Relaxed structures from a DFT study of gaseous CH2SH; name: sulfanylmethyl radical

They can include metastable forms and fragments. An ion may have rearranged or come apart. Learned potentials proposed many of the starting structures.

The neutral form of the molecule with SMILES [CH2]S (1 C, 3 H and 1 S atoms, doublet), relaxed in ωB97X-D3(BJ):
5
pbc="F F F"
C -0.569 -0.019 0.038
S 0.979 -0.732 -0.094
H -0.702 1.051 0.05
H -1.419 -0.685 0.003
H 1.711 0.385 0.004

The cation of the molecule with SMILES [CH2]S (1 C, 3 H and 1 S atoms, charge +1, singlet), relaxed in ωB97X-D3(BJ):
5
pbc="F F F"
C -0.53 -0.007 0.021
S 0.886 -0.764 -0.076
H -0.624 1.074 0.081
H -1.43 -0.619 0.028
H 1.699 0.316 -0.054

The anion of the molecule with SMILES [CH2]S (1 C, 3 H and 1 S atoms, charge -1, singlet), relaxed in ωB97X-D3(BJ):
5
pbc="F F F"
C -0.541 -0.256 -0.483
S 1.093 -0.505 0.108
H -0.659 0.707 -0.991
H -1.294 -0.388 0.302
H 1.401 0.442 1.064

The neutral form of the molecule with SMILES [CH]S (1 C, 2 H and 1 S atoms, singlet), relaxed in ωB97X-D3(BJ):
4
pbc="F F F"
C -0.669 -0.371 -0.303
S 0.59 0.451 0.359
H -1.553 0.178 0.068
H 1.632 -0.259 -0.124

The cation of the molecule with SMILES [CH]S (1 C, 2 H and 1 S atoms, charge +1, doublet), relaxed in ωB97X-D3(BJ):
4
pbc="F F F"
C -0.561 -0.286 -0.151
S 0.567 0.714 0.303
H -1.643 -0.317 -0.263
H 1.637 -0.111 0.112

The anion of the molecule with SMILES [CH]S (1 C, 2 H and 1 S atoms, charge -1, doublet), relaxed in ωB97X-D3(BJ):
4
pbc="F F F"
C -0.854 -0.168 -0.267
S 0.78 0.239 0.322
H -1.446 0.547 0.35
H 1.52 -0.617 -0.404
